Relaxed crystal structures

La2MgGe2 (P4/mbm), relaxed in PBE:
{"group": "P4/mbm", "cell": {"a": 7.627, "c": 4.503}, "sites": [["La", "4g", 0.1786, 0.6786, 0], ["Mg", "2b", 0, 0, 0.5], ["Ge", "4h", 0.3805, 0.8805, 0.5]]}

Y2Pt2Pb (P4/mbm), relaxed in PBE:
{"group": "P4/mbm", "cell": {"a": 7.938, "c": 3.633}, "sites": [["Y", "4g", 0.1691, 0.6691, 0], ["Pb", "2b", 0, 0, 0.5], ["Pt", "4h", 0.3732, 0.8732, 0.5]]}

Tm2Pt2Sn (P4/mbm), relaxed in PBE:
{"group": "P4/mbm", "cell": {"a": 7.743, "c": 3.589}, "sites": [["Tm", "4g", 0.168, 0.668, 0], ["Sn", "2b", 0, 0, 0.5], ["Pt", "4h", 0.3696, 0.8696, 0.5]]}

Lu2Pt2Sn (P4/mbm), relaxed in PBE:
{"group": "P4/mbm", "cell": {"a": 7.73, "c": 3.569}, "sites": [["Lu", "4g", 0.1674, 0.6674, 0], ["Sn", "2b", 0, 0, 0.5], ["Pt", "4h", 0.3693, 0.8693, 0.5]]}

Er2Pt2Sn (P4/mbm), relaxed in PBE:
{"group": "P4/mbm", "cell": {"a": 7.758, "c": 3.614}, "sites": [["Er", "4g", 0.1686, 0.6686, 0], ["Sn", "2b", 0, 0, 0.5], ["Pt", "4h", 0.37, 0.87, 0.5]]}

Tb2Pt2Sn (P4/mbm), relaxed in PBE:
{"group": "P4/mbm", "cell": {"a": 7.794, "c": 3.697}, "sites": [["Tb", "4g", 0.1711, 0.6711, 0], ["Sn", "2b", 0, 0, 0.5], ["Pt", "4h", 0.3707, 0.8707, 0.5]]}

Tm2Pt2In (P4/mbm), relaxed in PBE:
{"group": "P4/mbm", "cell": {"a": 7.736, "c": 3.605}, "sites": [["Tm", "4g", 0.1678, 0.6678, 0], ["In", "2b", 0, 0, 0.5], ["Pt", "4h", 0.3686, 0.8686, 0.5]]}

Tm2MgPt2 (P4/mbm), relaxed in PBE:
{"group": "P4/mbm", "cell": {"a": 7.576, "c": 3.755}, "sites": [["Tm", "4g", 0.1629, 0.6629, 0], ["Mg", "2b", 0, 0, 0.5], ["Pt", "4h", 0.3617, 0.8617, 0.5]]}
